Relaxed surfaces of BaRuO3 (R-3m)

Miller indices refer to the conventional cell with roughly a = 5.8 Å, c = 36.8 Å. A slab's termination, or an adsorbate's site, needn't be the most stable one. Unless it was free, the lattice is the bulk crystal's, which may come from another functional.

A (10-11) slab (30 Ba, 90 O and 30 Ru atoms), relaxed in r2SCAN with the first 56 atoms held:
150
Lattice="11.5217 0 0 2.7786 12.3339 0 0 0 29.9863" pbc="T T F"
Ba 2.879 0.649 12.192
O 5.76 0.649 12.192
Ba 8.64 0.649 12.192
O 11.52 0.649 12.192
Ba 5.684 8.104 12.847
Ba 11.445 8.104 12.847
O 2.807 8.168 12.948
O 8.568 8.168 12.948
O 4.142 10.823 13.374
O 7.196 10.767 13.378
O 9.903 10.823 13.374
O 12.957 10.767 13.378
Ba 5.751 3.366 13.508
Ba 11.511 3.366 13.508
O 2.865 3.154 13.636
O 8.626 3.154 13.636
Ru 2.792 12.128 13.99
Ru 8.553 12.128 13.99
O 1.513 5.719 14.086
O 7.274 5.719 14.086
O 4.197 5.81 14.067
O 9.958 5.81 14.067
Ru 2.786 9.664 14.31
Ru 8.546 9.664 14.31
O 1.438 0.974 14.665
O 4.319 0.974 14.665
O 7.199 0.974 14.665
O 10.08 0.974 14.665
Ru 2.828 7.141 14.665
Ru 8.588 7.141 14.665
Ru 2.869 4.617 15.021
Ru 8.63 4.617 15.021
O 4.142 8.563 15.244
O 9.903 8.563 15.244
Ru 2.863 2.153 15.341
Ru 8.624 2.153 15.341
O 7.219 8.472 15.263
O 12.98 8.472 15.263
O 2.79 11.127 15.695
O 8.551 11.127 15.695
Ba 5.665 10.915 15.823
Ba 11.426 10.915 15.823
O 1.513 3.459 15.957
O 4.22 3.514 15.952
O 7.274 3.459 15.957
O 9.981 3.514 15.952
O 2.848 6.114 16.383
O 8.609 6.114 16.383
Ba 5.731 6.177 16.483
Ba 11.492 6.177 16.483
O 2.878 1.298 17.139
Ba 5.758 1.298 17.139
O 8.639 1.298 17.139
Ba 11.519 1.298 17.139
Ba 2.803 8.753 17.795
Ba 8.564 8.753 17.795
O 5.711 7.518 8.082
O 11.472 7.518 8.082
Ba 2.833 7.584 8.162
Ba 8.594 7.584 8.162
O 6.949 10.202 8.494
O 12.71 10.202 8.494
O 4.208 10.01 8.598
O 9.969 10.01 8.598
O 5.777 2.506 8.668
O 11.538 2.506 8.668
Ba 2.91 2.764 8.746
Ba 8.67 2.764 8.746
O 4.37 5.04 9.135
O 10.131 5.04 9.135
O 1.445 5.128 9.12
O 7.206 5.128 9.12
Ru 5.585 11.389 9.179
Ru 11.346 11.389 9.179
Ru 5.652 8.989 9.391
Ru 11.413 8.989 9.391
O 1.453 0.322 9.63
O 7.213 0.322 9.63
O 4.176 0.395 9.689
O 9.937 0.395 9.689
Ru 5.77 6.367 9.7
Ru 11.531 6.367 9.7
Ru 5.773 3.97 10.015
Ru 11.534 3.969 10.015
Ru 5.727 1.425 10.303
Ru 11.488 1.425 10.303
O 4.402 7.683 10.328
O 10.163 7.683 10.328
O 7.041 7.838 10.292
O 12.802 7.838 10.292
O 5.653 10.438 10.84
O 11.414 10.438 10.84
O 1.337 2.796 10.913
O 7.098 2.796 10.913
Ba 2.739 10.352 10.887
Ba 8.5 10.352 10.887
O 4.423 2.789 10.958
O 10.184 2.789 10.958
O 5.778 5.388 11.459
O 11.539 5.388 11.459
Ba 2.879 5.531 11.582
Ba 8.64 5.531 11.582
O 5.686 8.811 17.929
O 11.447 8.811 17.929
Ba 2.858 3.99 18.426
Ba 8.619 3.99 18.426
O 4.336 11.37 18.362
O 7.007 11.406 18.355
O 10.097 11.37 18.362
O 12.768 11.406 18.355
O 5.741 3.842 18.622
O 11.502 3.842 18.622
Ru 2.887 0.437 18.922
Ru 8.647 0.437 18.922
O 4.403 6.366 19.126
O 7.018 6.438 19.115
O 10.163 6.366 19.126
O 12.779 6.438 19.115
Ru 5.669 10.258 19.35
Ru 11.43 10.258 19.35
O 1.453 1.663 19.521
O 4.287 1.661 19.533
O 7.214 1.662 19.521
O 10.048 1.661 19.533
Ru 5.68 7.829 19.692
Ru 11.441 7.829 19.692
Ru 5.732 5.193 20.087
Ru 11.493 5.193 20.087
Ru 5.73 2.763 20.333
Ru 11.491 2.763 20.333
O 4.254 9.123 20.259
O 10.015 9.123 20.259
O 7.067 9.186 20.262
O 12.828 9.186 20.262
Ba 2.776 11.558 20.589
Ba 8.537 11.558 20.589
O 5.651 11.851 20.68
O 11.412 11.851 20.68
O 1.368 4.082 20.979
O 4.343 4.055 20.996
O 7.129 4.082 20.979
O 10.104 4.055 20.996
Ba 2.828 6.823 21.199
Ba 8.589 6.823 21.199
O 5.701 6.737 21.34
O 11.462 6.737 21.34
Ba 2.848 2.068 21.819
Ba 8.609 2.068 21.819
O 5.769 1.641 21.853
O 11.53 1.641 21.853

A (10-17) slab (30 Ba, 90 O and 30 Ru atoms), relaxed in r2SCAN with the first 60 atoms held:
150
Lattice="11.5217 0 0 -2.9849 16.8448 0 0 0 26.7363" pbc="T T F"
O 4.122 7.646 11.438
O 9.883 7.646 11.438
O 1.415 7.604 11.475
O 7.176 7.604 11.475
O 1.162 14.748 11.523
O 6.923 14.748 11.523
O -1.522 14.685 11.591
O 4.239 14.685 11.591
Ru 2.765 6.186 11.743
Ru 8.526 6.186 11.743
O 1.34 4.834 11.889
O 4.221 4.834 11.889
O 7.101 4.834 11.889
O 9.982 4.834 11.889
Ru -0.152 13.257 11.889
Ru 5.609 13.257 11.889
Ru -0.085 3.483 12.035
Ru 5.676 3.483 12.035
O 1.217 11.828 12.187
O 6.978 11.828 12.187
O 4.319 2.022 12.34
O 10.08 2.022 12.34
O 1.266 2.065 12.304
O 7.027 2.065 12.304
O -1.467 11.766 12.256
O 4.294 11.766 12.256
Ba 2.771 9.522 13.169
Ba 8.532 9.522 13.169
O -0.115 9.426 13.398
O 5.646 9.426 13.398
Ba -0.177 16.4 13.474
Ba 5.584 16.4 13.474
O 2.706 16.511 13.518
O 8.467 16.511 13.518
Ru -0.091 1.677 13.742
Ru 5.67 1.677 13.742
Ba -0.101 6.55 13.7
O 2.78 6.55 13.7
Ba 5.66 6.55 13.7
O 8.541 6.55 13.7
Ru -0.11 11.424 13.659
Ru 5.651 11.424 13.659
O -0.131 13.434 13.882
O 5.629 13.434 13.882
Ba 2.752 13.545 13.926
Ba 8.513 13.545 13.926
O -0.086 3.675 14.003
O 5.675 3.675 14.003
Ba 2.789 3.578 14.231
Ba 8.55 3.578 14.231
O 1.266 1.334 15.145
O 7.026 1.334 15.145
O -1.467 11.036 15.097
O 4.294 11.036 15.097
O 1.24 11.078 15.061
O 7.001 11.078 15.061
O 4.342 1.272 15.214
O 10.103 1.272 15.214
Ru -0.116 9.617 15.365
Ru 5.645 9.617 15.365
O 2.725 11.431 7.505
O 8.485 11.431 7.505
O 4.041 1.591 8.12
O 9.802 1.591 8.121
O 1.529 1.564 8.174
O 7.29 1.564 8.174
Ru 2.768 9.847 8.205
Ru 8.529 9.847 8.205
Ru 2.797 0.101 8.463
Ru 8.558 0.101 8.463
Ru -0.098 2.222 8.484
Ru 5.662 2.222 8.484
O 1.402 8.544 8.598
O 7.163 8.544 8.598
O 4.144 8.575 8.558
O 9.905 8.575 8.558
O 1.164 15.539 8.725
O 6.924 15.539 8.725
O -1.566 15.476 8.779
O 4.195 15.476 8.779
Ba 2.703 13.283 9.543
Ba 8.464 13.283 9.543
Ba -0.104 6.209 9.644
Ba 5.657 6.209 9.644
O 2.777 6.13 9.779
O 8.538 6.13 9.779
O -0.089 3.488 9.919
O 5.672 3.488 9.919
O -0.183 13.06 9.909
O 5.578 13.06 9.909
Ru 2.77 8.129 9.976
Ru 8.531 8.129 9.976
Ru -0.2 15.086 10.083
Ru 5.561 15.086 10.083
O 2.754 10.167 10.15
O 8.515 10.167 10.15
Ba 2.791 3.014 10.33
Ba 8.552 3.014 10.33
O 2.807 0.264 10.393
O 8.568 0.264 10.394
Ba -0.125 10.07 10.537
Ba 5.636 10.07 10.537
Ba 2.689 16.808 10.785
Ba 8.45 16.808 10.785
O 4.233 8.243 15.536
O 9.994 8.243 15.537
O 1.363 8.292 15.464
O 7.123 8.291 15.465
Ru 2.729 16.721 15.503
Ru 8.489 16.721 15.503
Ru 2.823 6.877 15.709
Ru 8.584 6.877 15.709
O -1.664 15.334 15.768
O 1.401 15.306 15.787
O 4.097 15.334 15.768
O 7.162 15.306 15.787
O 1.449 5.427 15.949
O 7.21 5.426 15.949
O 4.124 5.375 16.153
O 9.885 5.375 16.153
Ba -0.132 13.116 16.729
Ba 5.629 13.116 16.729
Ba -0.158 3.106 16.851
Ba 5.602 3.106 16.851
O 2.757 12.983 16.867
O 8.518 12.983 16.867
Ba 2.743 10.244 17.047
Ba 8.504 10.244 17.047
O -0.092 9.888 17.281
O 5.669 9.888 17.281
O 5.728 0.129 17.439
O 11.489 0.13 17.439
O 2.882 3.168 17.373
O 8.643 3.168 17.373
Ru 2.748 14.792 17.439
Ru 8.509 14.792 17.439
Ba 2.835 0.021 17.532
Ba 8.596 0.021 17.532
Ru 2.514 4.986 17.476
Ru 8.275 4.986 17.476
Ba -0.115 7.15 17.661
O 2.686 7.067 17.679
Ba 5.646 7.15 17.661
O 8.447 7.067 17.679
O -1.538 14.726 18.465
O 1.284 14.72 18.474
O 4.223 14.726 18.465
O 7.044 14.72 18.474
O 1.07 4.888 18.598
O 6.831 4.888 18.598

A (01-12) slab (20 Ba, 60 O and 20 Ru atoms, net moment 2 μB), relaxed in r2SCAN with the first 56 atoms held:
100
Lattice="5.7622 0 0 0 12.643 0 0 0 35.4104" pbc="T T F"
Ba 2.881 2.015 12.725
O 0 1.824 12.782
O 1.441 12.01 12.88
O 4.322 12.01 12.88
Ba 0 9.361 13.034
O 2.881 9.553 12.978
Ru 0 0.198 13.975
Ba 2.881 6.623 14.013
O 1.349 4.058 14.201
O 4.414 4.058 14.201
O 0 6.731 14.163
Ru 0 2.603 14.599
O 1.352 1.175 15.037
O 4.411 1.175 15.037
Ru 0 5.055 15.293
O 0 11.377 15.293
Ba 2.881 11.377 15.293
O 1.352 8.936 15.548
O 4.411 8.936 15.548
Ru 0 7.508 15.986
O 0 3.38 16.422
O 1.349 6.053 16.384
O 4.414 6.053 16.384
Ba 2.881 3.488 16.572
Ru 0 9.913 16.61
O 2.881 0.558 17.607
Ba 0 0.749 17.551
O 1.441 10.744 17.705
O 4.322 10.744 17.705
O 0 8.287 17.803
Ba 2.881 8.095 17.86
Ba 0 5.357 18.839
Ru 2.881 11.575 18.8
O 1.533 2.792 19.026
O 4.23 2.792 19.026
O 2.881 5.465 18.988
Ru 2.881 1.337 19.424
O 1.529 12.552 19.862
O 4.233 12.552 19.862
Ru 2.881 3.789 20.118
Ba 0 10.111 20.118
O 2.881 10.111 20.118
O 1.529 7.67 20.373
O 4.233 7.67 20.373
Ru 2.881 6.242 20.811
O 2.881 2.113 21.248
O 1.533 4.787 21.209
O 4.23 4.787 21.209
Ba 0 2.222 21.397
Ru 2.881 8.647 21.435
O 0 11.935 22.433
Ba 2.881 12.126 22.376
O 1.441 9.478 22.531
O 4.322 9.478 22.531
O 2.881 7.021 22.628
Ba 0 6.829 22.685
O 3.054 3.065 8.013
Ba 0.001 3.292 8.133
O 4.607 0.745 8.263
Ru 3.173 1.397 9.194
O 1.405 5.298 9.343
O 4.28 5.352 9.387
Ba 5.711 7.82 9.398
O 2.854 7.964 9.352
Ru 2.83 3.935 9.749
O 1.527 2.417 10.078
O 4.228 2.6 10.273
Ru 2.841 6.266 10.386
O 2.812 0.02 10.488
Ba 0.039 12.581 10.544
O 1.436 10.178 10.74
O 4.241 10.217 10.751
Ru 2.835 8.828 11.113
O 1.523 7.314 11.479
O 4.148 7.336 11.499
O 2.777 4.662 11.618
Ba 5.742 4.714 11.797
Ru 2.874 11.154 11.776
Ba 2.862 4.131 23.609
Ru 0.011 10.343 23.62
O 5.658 4.164 23.781
O 1.266 1.501 23.91
O 4.414 1.513 23.939
Ru 5.736 0.004 24.301
O 1.42 11.319 24.642
O 4.338 11.31 24.667
Ba 2.953 8.946 24.866
Ru 5.73 2.577 25.024
O 5.758 8.902 24.987
O 1.358 6.218 25.132
O 4.47 6.451 25.309
Ru 5.733 4.891 25.657
Ba 2.833 0.999 26.009
O 1.413 3.479 26.028
O 5.751 0.895 26.063
O 4.296 3.551 26.072
Ru 0.341 7.475 26.198
O 1.789 8.074 27.14
Ba 2.924 5.568 27.266
O 0.218 5.785 27.371

A (01-18) slab (20 Ba, 60 O and 20 Ru atoms, net moment 1.4 μB), relaxed in r2SCAN:
100
Lattice="5.7622 0 0 0 17.9839 0 0 0 29.3692" pbc="T T F"
O 2.588 13.09 7.727
O 4.32 1.544 7.987
Ru 2.856 14.752 8.084
O 1.399 8.768 8.369
O 4.27 8.787 8.373
O 4.368 15.781 8.52
O 1.643 16.112 8.505
O 3.057 4.016 9.037
Ru 3.149 1.976 9.24
Ba 2.843 10.821 9.184
Ba 5.697 4.425 9.338
Ru 5.718 8.865 9.443
O 5.739 11.075 9.521
Ba 0.1 0.069 9.714
O 5.695 7.036 9.946
Ba 2.837 7.162 10.035
Ru 3.022 16.143 9.991
O 2.969 0.134 10.088
Ba 0.123 13.933 10.133
O 1.411 2.37 10.199
O 4.342 2.396 10.692
Ru 2.79 3.64 10.982
O 1.288 9.327 11.04
O 4.409 9.362 11.052
O 4.422 15.914 11.295
O 1.511 15.989 11.343
Ru 5.755 10.806 11.424
O 1.466 5.055 11.503
O 4.099 5.04 11.587
O 1.394 12.238 11.828
O 4.438 12.311 11.862
O 5.757 0.311 12.536
Ba 2.853 0.59 12.727
Ba 5.712 7.474 12.724
Ru 0.06 16.272 12.705
O 2.838 7.362 12.89
O 2.713 3.326 12.974
Ru 2.766 5.343 13.024
O 0.104 14.362 13.168
Ba 2.929 14.407 13.208
Ba 5.656 3.428 13.285
Ba 2.886 10.25 13.295
Ru 0.049 12.437 13.301
O 5.758 10.416 13.373
O 1.358 16.64 14.149
O 4.425 16.586 14.092
O 4.16 5.538 14.442
Ru 5.72 0.063 14.526
O 1.412 5.568 14.468
O 1.52 12.449 14.656
O 4.416 12.558 14.711
O 1.281 1.521 14.941
O 4.293 1.484 14.914
Ru 2.839 6.994 14.852
O 4.237 8.403 15.235
O 1.546 8.453 15.292
O 2.877 14.622 15.994
Ba 2.773 3.618 16.092
Ru 2.931 12.605 16.098
Ba 0.004 14.79 16.088
Ba 0.049 10.639 16.187
O 2.986 10.662 16.227
Ru 5.648 1.715 16.358
O 5.595 3.732 16.413
O 5.717 17.676 16.483
Ba 2.832 17.556 16.645
Ba 5.734 6.465 16.654
Ru 2.942 8.774 16.678
O 2.874 6.764 16.855
O 1.552 12.733 17.538
O 4.283 12.805 17.572
O 1.218 2.016 17.798
O 4.348 2 17.876
Ru 2.876 14.221 17.938
O 4.395 9.033 18.041
O 1.543 9.122 18.092
O 1.527 15.663 18.311
O 4.175 15.697 18.324
Ru 5.672 3.416 18.403
O 1.463 4.661 18.694
O 4.292 4.68 19.188
Ba 3.004 11.111 19.249
O 0.082 6.92 19.297
Ba 5.72 17.861 19.334
O 2.817 0 19.42
Ru 0.143 8.893 19.397
Ba 2.983 6.982 19.67
O 2.859 13.965 19.855
Ru 2.839 16.152 19.926
Ba 2.815 2.615 20.035
Ru 0.268 5.079 20.146
Ba 5.726 14.201 20.178
O 0.18 3.04 20.347
O 4.526 8.926 20.881
O 1.488 9.253 20.866
O 1.391 16.238 20.994
O 4.281 16.256 21
Ru 5.741 10.284 21.303
O 1.433 5.517 21.401
O 5.475 11.946 21.661

A (10-11) slab (30 Ba, 90 O and 30 Ru atoms, net moment 2 μB), relaxed in r2SCAN with the first 58 atoms held:
150
Lattice="11.5217 0 0 2.7786 12.3339 0 0 0 30.6421" pbc="T T F"
Ba 2.852 5.528 12.192
Ba 8.613 5.528 12.192
Ba 2.879 0.649 12.847
O 5.76 0.649 12.847
Ba 8.64 0.649 12.847
O 11.52 0.649 12.847
Ba 5.684 8.104 13.503
Ba 11.445 8.104 13.503
O 2.807 8.168 13.604
O 8.568 8.168 13.604
O 4.142 10.823 14.03
O 7.196 10.767 14.034
O 9.903 10.823 14.03
O 12.957 10.767 14.034
Ba 5.751 3.366 14.163
Ba 11.511 3.366 14.163
O 2.865 3.154 14.292
O 8.626 3.154 14.292
Ru 2.792 12.128 14.646
Ru 8.553 12.128 14.646
O 1.513 5.719 14.742
O 7.274 5.719 14.742
O 4.197 5.81 14.723
O 9.958 5.81 14.723
Ru 2.786 9.664 14.966
Ru 8.546 9.664 14.966
O 1.438 0.974 15.321
O 4.319 0.974 15.321
O 7.199 0.974 15.321
O 10.08 0.974 15.321
Ru 2.828 7.141 15.321
Ru 8.588 7.141 15.321
Ru 2.869 4.617 15.677
Ru 8.63 4.617 15.677
O 7.219 8.472 15.919
O 12.98 8.472 15.919
O 4.142 8.563 15.9
O 9.903 8.563 15.9
Ru 2.863 2.153 15.996
Ru 8.624 2.153 15.996
O 2.79 11.127 16.351
O 8.551 11.127 16.351
Ba 5.665 10.915 16.479
Ba 11.426 10.915 16.479
O 1.513 3.459 16.613
O 4.22 3.514 16.608
O 7.274 3.459 16.613
O 9.981 3.514 16.608
O 2.848 6.114 17.039
O 8.609 6.114 17.039
Ba 5.731 6.177 17.139
Ba 11.492 6.177 17.139
O 2.878 1.298 17.795
Ba 5.758 1.298 17.795
O 8.639 1.298 17.795
Ba 11.519 1.298 17.795
Ba 2.803 8.753 18.451
Ba 8.564 8.753 18.451
O 2.613 0.283 8.167
Ba 2.864 12.112 8.168
O 11.486 7.528 8.675
O 5.718 7.558 8.687
Ba 2.883 7.326 8.793
Ba 8.588 7.696 8.786
O 4.265 10.131 8.986
O 12.697 10.278 9.003
O 7.043 10.203 9.085
O 9.979 10.021 9.226
O 11.559 2.373 9.277
Ba 2.966 2.667 9.328
O 5.776 2.607 9.371
Ba 8.614 2.848 9.446
Ru 5.685 11.509 9.623
O 10.164 5.027 9.732
O 1.419 5.102 9.686
O 4.309 5.153 9.834
O 7.244 5.188 9.828
Ru 11.287 11.416 9.816
Ru 5.673 9.08 9.936
Ru 11.471 9.007 9.981
O 7.21 0.356 10.291
O 9.952 0.418 10.295
Ru 5.756 6.439 10.342
Ru 11.537 6.384 10.294
O 4.224 0.393 10.426
O 1.275 0.111 10.499
Ru 11.547 3.944 10.618
Ru 5.765 4.061 10.696
O 10.211 7.732 10.947
O 4.396 7.827 10.903
O 12.844 7.835 10.875
O 7.016 7.896 10.902
Ru 11.479 1.449 11.034
Ru 5.738 1.479 10.997
O 5.713 10.418 11.376
Ba 8.48 10.377 11.529
O 11.525 10.447 11.454
O 1.347 2.784 11.574
O 10.177 2.844 11.634
O 4.431 2.851 11.614
O 7.103 2.862 11.593
Ba 2.838 10.218 11.584
O 11.546 5.375 12.039
O 5.755 5.469 12.121
O 5.708 8.802 18.523
O 11.49 8.898 18.592
Ba 8.689 4.048 19.044
O 4.352 11.369 19.013
O 10.083 11.391 19.034
O 7.007 11.461 19.046
O 12.79 11.531 19.046
Ba 2.845 3.918 19.124
O 5.922 3.795 19.204
O 11.595 3.893 19.259
Ru 8.601 0.483 19.598
Ru 2.864 0.474 19.651
O 4.468 6.384 19.699
O 10.181 6.438 19.737
O 7.084 6.489 19.724
O 12.816 6.514 19.741
Ru 5.667 10.249 19.961
Ru 11.466 10.316 20.013
O 9.934 1.843 20.128
O 1.315 1.577 20.205
O 7.067 1.511 20.325
Ru 5.708 7.854 20.291
Ru 11.475 7.88 20.34
O 4.297 1.594 20.394
Ru 5.801 5.225 20.661
Ru 11.521 5.245 20.697
O 4.266 9.107 20.849
Ru 5.616 2.847 20.861
O 10.032 9.14 20.902
O 7.102 9.192 20.876
O 12.85 9.245 20.899
Ru 11.547 2.779 21.005
Ba 8.492 11.477 21.201
Ba 2.85 11.587 21.313
O 5.645 11.739 21.29
O 11.404 11.88 21.351
O 4.341 4.202 21.53
O 1.354 4.103 21.562
O 7.095 4.057 21.602
O 10.164 4.112 21.655
Ba 8.636 6.888 21.833
Ba 2.898 6.55 21.87
O 5.73 6.751 21.927
O 11.47 6.74 21.979
Ba 8.694 2.167 22.443
O 11.263 1.677 22.467

A (1 1 -2 12) slab (30 Ba, 90 O and 30 Ru atoms, net moment 4 μB), relaxed in r2SCAN with the first 55 atoms held:
150
Lattice="9.9773 0 0 3.2086 16.8036 0 0 0 28.2737" pbc="T T F"
Ru 1.563 2.185 11.836
O 2.342 0.374 11.987
O 7.331 0.252 12.116
O 1.432 6.659 12.094
Ba 6.525 6.784 12.211
Ru 9.753 15.204 12.228
O 8.999 13.329 12.314
O 4.01 13.203 12.448
O 3.209 2.972 12.578
Ba 8.197 2.972 12.578
Ru 4.813 11.374 12.578
O 5.616 9.545 12.707
O 10.604 9.419 12.841
Ru 9.85 7.544 12.927
Ba 3.101 15.964 12.944
O 9.064 5.692 13.039
O 8.193 16.089 13.062
O 4.075 5.57 13.168
Ru 4.854 3.759 13.319
Ba 11.437 12.241 13.395
O 6.331 12.345 13.493
O 0.714 1.984 13.626
O 5.703 1.984 13.626
O 8.284 8.427 13.759
Ru 6.552 0.209 13.933
Ba 3.178 8.531 13.857
O 10.539 15.202 14.083
O 6.421 4.684 14.19
O 5.551 15.08 14.213
Ba 1.536 4.808 14.308
Ru 4.765 13.228 14.325
O 4.01 11.353 14.411
O 8.999 11.227 14.545
Ba 3.209 0.996 14.674
O 8.197 0.996 14.674
Ru 9.802 9.398 14.674
O 10.604 7.569 14.804
O 5.616 7.443 14.938
Ru 4.861 5.568 15.024
Ba 8.09 13.988 15.041
O 4.075 3.716 15.136
O 3.205 14.113 15.158
O 9.064 3.594 15.265
Ru 9.843 1.783 15.416
Ba 6.448 10.265 15.492
O 11.32 10.369 15.589
O 0.714 0.008 15.723
O 5.703 0.008 15.723
O 3.295 6.451 15.856
Ba 8.166 6.555 15.954
Ru 4.772 15.037 16.029
O 5.551 13.226 16.18
O 1.432 2.708 16.287
O 10.539 13.104 16.31
Ru 9.753 11.253 16.422
O 6.806 0.906 7.24
O 5.888 7.687 7.376
Ru 6.507 2.483 7.889
O 7.475 4.189 7.901
O 4.891 13.491 8.016
O 8.768 10.077 8.08
O 0.72 0.196 8.232
Ba 6.395 11.171 8.234
O 11.603 10.709 8.267
Ru 4.862 15.257 8.382
Ba 8.269 7.012 8.532
O 5.041 3.406 8.735
Ru 9.973 11.24 8.69
O 10.614 13.179 8.766
O 4.297 9.586 8.883
Ba 9.945 3.184 8.958
Ru 5.164 7.782 8.99
O 6.284 16.228 9.256
O 10.724 5.81 9.434
Ba 11.355 16.355 9.405
O 8.306 12.31 9.579
O 7.313 2.203 9.674
Ru 6.617 4.176 9.697
O 6.088 6.042 9.658
Ba 3.061 12.538 9.852
O 2.281 2.18 10
O 6.556 8.712 9.974
Ru 1.525 0.317 10.065
O 4.003 15.221 10.168
Ba 11.633 8.785 10.276
O 9.001 15.28 10.381
O 8.347 4.771 10.47
Ru 9.727 13.388 10.458
Ba 3.281 5.047 10.574
O 10.519 11.519 10.59
O 4.055 7.626 10.736
Ru 4.892 9.488 10.779
O 5.621 11.409 10.753
Ba 4.797 1.226 10.867
O 9.952 1.291 10.914
O 9.118 7.547 10.995
Ru 9.899 5.722 11.192
O 11.324 14.345 11.345
O 5.707 3.899 11.477
O 0.776 3.977 11.549
Ba 6.498 14.401 11.473
O 3.314 10.355 11.636
Ba 8.133 10.652 11.908
Ba 6.53 2.82 16.29
O 8.999 9.361 16.523
O 3.996 9.202 16.748
Ba 11.285 15.732 16.675
O 6.441 15.892 16.705
Ru 4.829 7.382 16.762
O 5.625 5.495 16.9
Ba 3.043 11.901 17.006
Ru 9.801 3.6 17.142
O 10.524 5.514 17.074
O 9.044 1.714 17.244
O 8.164 12.062 17.232
O 4.169 1.763 17.412
Ru 8.111 16.611 17.526
Ba 11.535 8.318 17.698
O 6.327 8.419 17.703
O 8.79 14.768 17.699
Ba 3.02 4.512 18.04
O 8.239 4.481 18.03
O 4.202 14.939 17.999
Ba 1.6 0.832 18.347
O 10.495 11.113 18.274
Ru 9.714 12.97 18.258
O 6.411 0.753 18.427
O 5.571 11.174 18.47
O 4.112 7.328 18.592
Ru 4.777 9.25 18.648
Ba 6.55 13.832 18.719
Ru 9.895 5.577 18.894
O 10.536 3.567 18.959
O 8.828 7.107 19.002
Ba 8.079 10.051 19.123
Ru 4.755 1.771 19.214
O 11.306 13.666 19.235
O 7.222 16.675 19.246
Ba 6.411 5.989 19.307
Ru 2.858 14.657 19.314
O 5.81 3.301 19.5
O 3.095 9.884 19.527
O 12.511 16.435 19.524
O 1.457 6.193 19.582
Ba 8.206 2.04 19.657
O 8.705 12.735 19.768
O 3.231 2.469 19.888
Ru 4.364 11.186 19.982
O 3.91 12.95 19.955
O 5.474 9.583 20.436

A (1 1 -2 12) slab (30 Ba, 90 O and 30 Ru atoms, net moment 1.9 μB), relaxed in r2SCAN with the first 57 atoms held:
150
Lattice="9.9773 0 0 3.2086 16.8036 0 0 0 28.2466" pbc="T T F"
Ba 6.525 2.832 11.856
Ru 9.753 11.253 11.874
O 8.999 9.377 11.96
O 4.01 9.251 12.094
Ru 4.813 7.422 12.223
O 6.417 15.824 12.223
Ba 11.406 15.824 12.223
O 5.616 5.593 12.353
O 10.604 5.467 12.487
Ru 9.85 3.592 12.572
Ba 3.101 12.012 12.59
O 9.064 1.74 12.685
O 8.193 12.137 12.707
O 4.075 1.618 12.814
Ba 11.437 8.29 13.041
Ru 8.063 16.611 12.965
O 6.331 8.393 13.138
O 3.923 14.836 13.272
O 8.912 14.836 13.272
O 8.284 4.475 13.405
Ba 3.178 4.579 13.503
Ru 9.76 13.061 13.578
O 10.539 11.25 13.729
O 6.421 0.732 13.836
O 5.551 11.128 13.858
Ba 1.536 0.856 13.953
Ru 4.765 9.277 13.971
O 4.01 7.401 14.056
O 8.999 7.275 14.19
Ru 9.802 5.446 14.32
Ba 6.417 13.848 14.32
O 11.406 13.848 14.32
O 10.604 3.618 14.45
O 5.616 3.491 14.584
Ru 4.861 1.616 14.669
Ba 8.09 10.036 14.687
O 3.205 10.161 14.804
O 7.284 16.568 14.781
O 12.273 16.446 14.911
Ba 6.448 6.314 15.137
Ru 3.074 14.635 15.062
O 1.342 6.417 15.235
O 3.923 12.86 15.368
O 8.912 12.86 15.368
O 3.295 2.499 15.502
Ba 8.166 2.603 15.599
Ru 4.772 11.085 15.675
O 5.551 9.274 15.826
O 4.641 15.559 15.933
O 10.539 9.152 15.955
Ba 9.733 15.684 16.05
Ru 9.753 7.301 16.067
O 8.999 5.425 16.153
O 4.01 5.299 16.287
Ru 4.813 3.47 16.417
O 6.417 11.872 16.417
Ba 11.406 11.872 16.417
O 4.276 9.857 7.235
O 3.62 2.858 7.702
O 3.718 13.14 7.832
O 9.699 5.729 7.936
Ru 4.62 11.428 7.883
O 10.618 9.09 8.24
Ba 8.218 3.273 8.367
Ru 9.654 7.425 8.462
Ru 4.755 3.657 8.749
O 3.907 5.53 8.698
Ba 3.126 16.033 8.685
O 6.178 12.178 8.786
O 8.031 16.24 8.918
O 5.952 1.983 9
O 0.68 1.911 9.089
Ba 11.351 12.528 9.219
O 8.206 8.322 9.261
O 10.525 15.22 9.267
Ru 6.424 0.122 9.445
Ba 3.214 8.459 9.388
O 6.405 4.684 9.515
O 3.899 11.201 9.721
Ru 4.681 13.113 9.659
O 5.405 14.983 9.658
O 8.277 0.927 9.869
Ba 1.603 4.726 9.867
O 9.036 11.152 10.017
Ba 3.134 1.077 10.147
Ru 9.787 9.295 10.061
O 10.565 7.391 10.19
Ru 4.883 5.534 10.403
O 5.568 7.443 10.415
Ba 7.919 14.054 10.421
O 4.153 3.624 10.587
O 3.192 14.056 10.607
O 9.053 3.682 10.692
Ru 9.866 1.812 10.829
O 11.276 10.312 10.987
Ba 6.488 10.35 11.052
O 3.907 16.789 11.132
O 5.978 0.121 11.292
O 3.311 6.425 11.32
Ba 8.071 6.598 11.54
O 5.536 13.159 11.52
Ru 4.759 15.021 11.52
O 10.523 13.099 11.703
O 1.462 2.711 11.763
O 5.613 1.583 16.568
Ba 3.001 8.034 16.7
O 0.555 1.486 16.77
Ru 13.027 16.408 16.754
O 8.162 8.135 16.895
O 12.293 14.548 16.94
O 7.356 14.521 17.136
Ba 1.499 4.335 17.226
Ru 8.092 12.673 17.165
O 6.291 4.51 17.385
O 3.663 10.729 17.379
O 8.909 10.929 17.437
O 8.263 0.533 17.632
Ba 2.995 0.57 17.645
Ru 9.733 9.067 17.841
O 10.469 7.238 17.946
O 9.609 13.654 18.076
O 4.025 3.41 18.209
O 5.499 7.279 18.194
Ba 4.858 13.63 18.219
Ru 4.703 5.329 18.252
Ba 6.4 9.858 18.369
O 8.889 3.421 18.523
Ru 9.718 1.532 18.616
O 3.721 16.49 18.629
O 11.298 10.014 18.672
Ba 8.067 6.204 18.875
O 7.331 12.741 18.939
Ru 7.989 14.791 18.974
Ba 6.399 2.151 19.055
O 2.991 5.954 19.084
O 9.075 16.299 19.139
Ru 3.133 10.809 19.201
O 12.216 12.462 19.402
Ba 11.47 15.146 19.364
O 1.23 2.572 19.485
O 8.726 9.106 19.453
O 6.426 15.405 19.617
Ru 4.257 7.196 19.677
O 3.833 8.983 19.715
O 4.733 11.488 19.77
Ba 9.641 11.556 19.925
O 5.325 5.586 20.082
Ru 9.648 3.284 20.337
O 8.762 1.571 20.406
O 9.258 4.82 21.033
